Relaxed surfaces of LiCu2O2 (Pnma)

Miller indices refer to the conventional cell with roughly a = 5.7 Å, b = 2.8 Å, c = 12.4 Å. A slab's termination, or an adsorbate's site, needn't be the most stable one. Unless it was free, the lattice is the bulk crystal's, which may come from another functional.

A (001) slab with H added as an adsorbate (48 Cu, 1 H, 24 Li and 48 O atoms, net moment 1 μB), relaxed in r2SCAN with the first 60 atoms held:
121
Lattice="8.534 0 0 0 11.3442 0 0 0 24.7475" pbc="T T F"
Li 2.133 2.127 5.964
Li 4.978 2.127 5.964
Li 7.823 2.127 5.964
Li 2.133 7.799 5.964
Li 4.978 7.799 5.964
Li 7.823 7.799 5.964
O 0.711 3.609 6.141
O 3.556 3.609 6.141
O 6.4 3.609 6.141
Cu 2.133 4.969 6.132
Cu 4.978 4.969 6.132
Cu 7.823 4.969 6.132
O 0.711 9.281 6.141
O 3.556 9.281 6.141
O 6.4 9.281 6.141
Cu 2.133 10.641 6.132
Cu 4.978 10.641 6.132
Cu 7.823 10.641 6.132
O 0.711 0.655 6.216
O 3.556 0.655 6.216
O 6.4 0.655 6.216
O 0.711 6.327 6.216
O 3.556 6.327 6.216
O 6.4 6.327 6.216
Cu 0.711 3.553 7.993
Cu 3.556 3.553 7.993
Cu 6.4 3.553 7.993
Cu 0.711 9.226 7.993
Cu 3.556 9.226 7.993
Cu 6.4 9.226 7.993
Cu 0.711 0.686 8.074
Cu 3.556 0.686 8.074
Cu 6.4 0.686 8.074
Cu 0.711 6.358 8.074
Cu 3.556 6.358 8.074
Cu 6.4 6.358 8.074
O 0.711 3.484 9.836
O 3.556 3.484 9.836
O 6.4 3.484 9.836
O 0.711 9.156 9.836
O 3.556 9.156 9.836
O 6.4 9.156 9.836
O 0.711 0.754 9.94
O 3.556 0.754 9.94
O 6.4 0.754 9.94
Cu 2.133 2.125 9.912
Cu 4.978 2.125 9.912
Cu 7.823 2.125 9.912
O 0.711 6.426 9.94
O 3.556 6.426 9.94
O 6.4 6.426 9.94
Cu 2.133 7.797 9.912
Cu 4.978 7.797 9.912
Cu 7.823 7.797 9.912
Li 2.133 4.931 10.237
Li 4.978 4.931 10.237
Li 7.823 4.931 10.237
Li 2.133 10.603 10.237
Li 4.978 10.603 10.237
Li 7.823 10.603 10.237
Li 0.711 0.741 12.006
Li 3.558 0.741 12.005
Li 6.401 0.737 12.004
Li 0.712 6.422 12.025
Li 3.556 6.41 12.039
Li 6.397 6.407 12.007
Cu 0.721 3.549 12.325
Cu 3.563 3.549 12.328
Cu 6.412 3.538 12.309
O 2.141 4.924 12.297
O 4.988 4.909 12.289
O 7.831 4.915 12.288
Cu 6.391 9.212 12.332
O 2.125 10.586 12.312
O 4.969 10.584 12.296
O 7.816 10.583 12.306
O 2.142 2.192 12.407
O 4.984 2.18 12.397
O 7.835 2.183 12.399
O 4.964 7.857 12.404
O 7.816 7.855 12.421
Cu 0.706 9.21 12.372
Cu 3.54 9.213 12.36
O 2.121 7.862 12.544
Cu 4.994 2.111 14.242
Cu 7.83 2.13 14.243
Cu 2.147 2.155 14.25
Cu 5.072 4.889 14.158
Cu 2.107 5.048 14.159
Cu 7.839 4.984 14.155
Cu 4.916 7.781 14.247
Cu 2.12 10.694 14.172
Cu 4.977 10.667 14.16
Cu 7.812 10.674 14.17
Cu 7.774 7.798 14.262
Cu 2.143 7.8 14.415
Cu 3.652 6.227 15.843
O 5.147 4.825 16.009
O 7.853 5.015 16.011
O 2.091 5.125 16.013
O 4.975 10.692 16.021
O 7.81 10.729 16.031
O 2.126 10.761 16.023
Cu 3.557 0.739 16.106
Cu 6.401 0.712 16.114
Cu 0.716 0.759 16.106
O 4.991 2.039 16.101
O 2.149 2.128 16.102
O 7.832 2.085 16.098
Cu 6.353 6.334 16.109
Cu 0.624 6.415 16.139
O 4.882 7.717 16.092
O 7.71 7.751 16.107
Li 3.582 9.359 16.239
Li 6.475 3.501 16.301
Li 0.751 3.596 16.26
Li 3.642 3.551 16.289
Li 6.321 9.191 16.255
O 1.857 8.009 16.384
Li 0.541 9.359 16.379
H 2.537 7.568 16.922

A (001) slab with CH3 added as an adsorbate (1 C, 48 Cu, 3 H, 24 Li and 48 O atoms, net moment 1 μB), relaxed in r2SCAN with the first 60 atoms held:
124
Lattice="8.534 0 0 0 11.3442 0 0 0 24.7475" pbc="T T F"
Li 2.133 2.127 5.964
Li 4.978 2.127 5.964
Li 7.823 2.127 5.964
Li 2.133 7.799 5.964
Li 4.978 7.799 5.964
Li 7.823 7.799 5.964
O 0.711 3.609 6.141
O 3.556 3.609 6.141
O 6.4 3.609 6.141
Cu 2.133 4.969 6.132
Cu 4.978 4.969 6.132
Cu 7.823 4.969 6.132
O 0.711 9.281 6.141
O 3.556 9.281 6.141
O 6.4 9.281 6.141
Cu 2.133 10.641 6.132
Cu 4.978 10.641 6.132
Cu 7.823 10.641 6.132
O 0.711 0.655 6.216
O 3.556 0.655 6.216
O 6.4 0.655 6.216
O 0.711 6.327 6.216
O 3.556 6.327 6.216
O 6.4 6.327 6.216
Cu 0.711 3.553 7.993
Cu 3.556 3.553 7.993
Cu 6.4 3.553 7.993
Cu 0.711 9.226 7.993
Cu 3.556 9.226 7.993
Cu 6.4 9.226 7.993
Cu 0.711 0.686 8.074
Cu 3.556 0.686 8.074
Cu 6.4 0.686 8.074
Cu 0.711 6.358 8.074
Cu 3.556 6.358 8.074
Cu 6.4 6.358 8.074
O 0.711 3.484 9.836
O 3.556 3.484 9.836
O 6.4 3.484 9.836
O 0.711 9.156 9.836
O 3.556 9.156 9.836
O 6.4 9.156 9.836
O 0.711 0.754 9.94
O 3.556 0.754 9.94
O 6.4 0.754 9.94
Cu 2.133 2.125 9.912
Cu 4.978 2.125 9.912
Cu 7.823 2.125 9.912
O 0.711 6.426 9.94
O 3.556 6.426 9.94
O 6.4 6.426 9.94
Cu 2.133 7.797 9.912
Cu 4.978 7.797 9.912
Cu 7.823 7.797 9.912
Li 2.133 4.931 10.237
Li 4.978 4.931 10.237
Li 7.823 4.931 10.237
Li 2.133 10.603 10.237
Li 4.978 10.603 10.237
Li 7.823 10.603 10.237
Li 0.714 0.745 12.024
Li 3.556 0.741 12.025
Li 6.404 0.743 12.025
Li 0.71 6.413 12.02
Li 3.538 6.427 11.984
Li 6.402 6.405 11.993
O 4.992 4.901 12.241
Cu 3.566 3.545 12.323
O 2.135 4.916 12.295
O 7.82 4.919 12.337
Cu 0.708 9.217 12.335
Cu 3.553 9.215 12.348
Cu 6.398 9.216 12.338
O 2.133 10.59 12.311
O 4.976 10.587 12.318
O 7.82 10.589 12.31
O 2.14 2.192 12.434
O 4.984 2.19 12.444
O 7.827 2.191 12.44
Cu 0.714 3.548 12.358
Cu 6.401 3.548 12.351
O 2.131 7.86 12.416
O 4.977 7.858 12.424
O 7.817 7.856 12.398
Cu 4.816 5.22 14.11
Cu 2.218 4.98 14.16
Cu 7.774 4.975 14.203
Cu 7.782 7.747 14.24
Cu 4.977 10.637 14.183
Cu 7.828 10.647 14.176
Cu 2.139 10.661 14.178
Cu 2.161 2.127 14.279
Cu 7.833 2.111 14.284
Cu 4.995 2.163 14.286
Cu 4.998 7.71 14.267
Cu 2.076 7.835 14.266
Cu 3.584 6.319 15.899
O 2.208 5.016 16.006
O 7.87 4.974 16.048
O 2.15 10.704 16.037
O 4.985 10.652 16.036
O 7.833 10.66 16.033
Cu 0.734 0.69 16.135
Cu 3.578 0.695 16.122
Cu 6.416 0.669 16.118
O 7.85 2.026 16.138
O 2.165 2.065 16.134
O 5.01 2.054 16.122
Cu 0.724 6.378 16.102
O 4.972 7.592 16.114
O 7.747 7.672 16.079
O 2.001 7.826 16.108
Li 0.778 3.534 16.262
Cu 6.395 6.249 16.288
Li 0.671 9.215 16.288
Li 3.469 9.158 16.303
Li 6.39 9.166 16.262
Li 6.516 3.442 16.505
Li 3.653 3.553 16.457
O 5.285 4.802 17.168
C 5.148 5.072 18.548
H 4.602 6.008 18.728
H 4.591 4.267 19.048
H 6.121 5.152 19.052

A (001) slab (48 Cu, 24 Li and 48 O atoms), relaxed in r2SCAN with the first 60 atoms held:
120
Lattice="8.534 0 0 0 11.3442 0 0 0 24.7475" pbc="T T F"
Li 2.133 2.127 5.964
Li 4.978 2.127 5.964
Li 7.823 2.127 5.964
Li 2.133 7.799 5.964
Li 4.978 7.799 5.964
Li 7.823 7.799 5.964
O 0.711 3.609 6.141
O 3.556 3.609 6.141
O 6.4 3.609 6.141
Cu 2.133 4.969 6.132
Cu 4.978 4.969 6.132
Cu 7.823 4.969 6.132
O 0.711 9.281 6.141
O 3.556 9.281 6.141
O 6.4 9.281 6.141
Cu 2.133 10.641 6.132
Cu 4.978 10.641 6.132
Cu 7.823 10.641 6.132
O 0.711 0.655 6.216
O 3.556 0.655 6.216
O 6.4 0.655 6.216
O 0.711 6.327 6.216
O 3.556 6.327 6.216
O 6.4 6.327 6.216
Cu 0.711 3.553 7.993
Cu 3.556 3.553 7.993
Cu 6.4 3.553 7.993
Cu 0.711 9.226 7.993
Cu 3.556 9.226 7.993
Cu 6.4 9.226 7.993
Cu 0.711 0.686 8.074
Cu 3.556 0.686 8.074
Cu 6.4 0.686 8.074
Cu 0.711 6.358 8.074
Cu 3.556 6.358 8.074
Cu 6.4 6.358 8.074
O 0.711 3.484 9.836
O 3.556 3.484 9.836
O 6.4 3.484 9.836
O 0.711 9.156 9.836
O 3.556 9.156 9.836
O 6.4 9.156 9.836
O 0.711 0.754 9.94
O 3.556 0.754 9.94
O 6.4 0.754 9.94
Cu 2.133 2.125 9.912
Cu 4.978 2.125 9.912
Cu 7.823 2.125 9.912
O 0.711 6.426 9.94
O 3.556 6.426 9.94
O 6.4 6.426 9.94
Cu 2.133 7.797 9.912
Cu 4.978 7.797 9.912
Cu 7.823 7.797 9.912
Li 2.133 4.931 10.237
Li 4.978 4.931 10.237
Li 7.823 4.931 10.237
Li 2.133 10.603 10.237
Li 4.978 10.603 10.237
Li 7.823 10.603 10.237
Li 0.712 0.742 12.013
Li 3.557 0.742 12.012
Li 6.401 0.742 12.012
Li 0.712 6.414 12.013
Li 3.556 6.415 12.013
Li 6.402 6.415 12.012
Cu 0.713 3.547 12.338
Cu 3.557 3.547 12.338
Cu 6.402 3.547 12.338
O 2.135 4.918 12.309
O 4.979 4.919 12.309
O 7.824 4.918 12.309
Cu 0.712 9.219 12.338
Cu 3.557 9.219 12.338
Cu 6.402 9.219 12.338
O 2.135 10.59 12.309
O 4.979 10.591 12.309
O 7.824 10.59 12.309
O 2.135 2.188 12.414
O 4.98 2.189 12.414
O 7.824 2.189 12.414
O 2.135 7.861 12.414
O 4.98 7.861 12.414
O 7.824 7.861 12.414
Cu 2.135 4.988 14.176
Cu 4.98 4.989 14.174
Cu 7.825 4.988 14.176
Cu 2.136 10.66 14.176
Cu 4.98 10.66 14.175
Cu 7.825 10.66 14.176
Cu 2.136 2.12 14.258
Cu 4.981 2.12 14.257
Cu 7.825 2.121 14.258
Cu 2.136 7.792 14.258
Cu 4.98 7.793 14.258
Cu 7.825 7.792 14.258
O 2.135 5.019 16.034
O 4.98 5.019 16.032
O 7.825 5.019 16.034
O 2.136 10.691 16.034
O 4.981 10.691 16.034
O 7.825 10.691 16.034
Cu 0.714 0.705 16.12
Cu 3.558 0.705 16.12
Cu 6.403 0.705 16.12
O 2.136 2.065 16.11
O 4.981 2.066 16.11
O 7.825 2.065 16.11
Cu 0.713 6.377 16.12
Cu 3.558 6.376 16.12
Cu 6.402 6.377 16.12
O 2.135 7.737 16.11
O 4.98 7.738 16.111
O 7.825 7.737 16.111
Li 0.714 3.546 16.286
Li 3.558 3.547 16.288
Li 6.403 3.547 16.288
Li 0.714 9.219 16.288
Li 3.558 9.219 16.287
Li 6.403 9.219 16.287
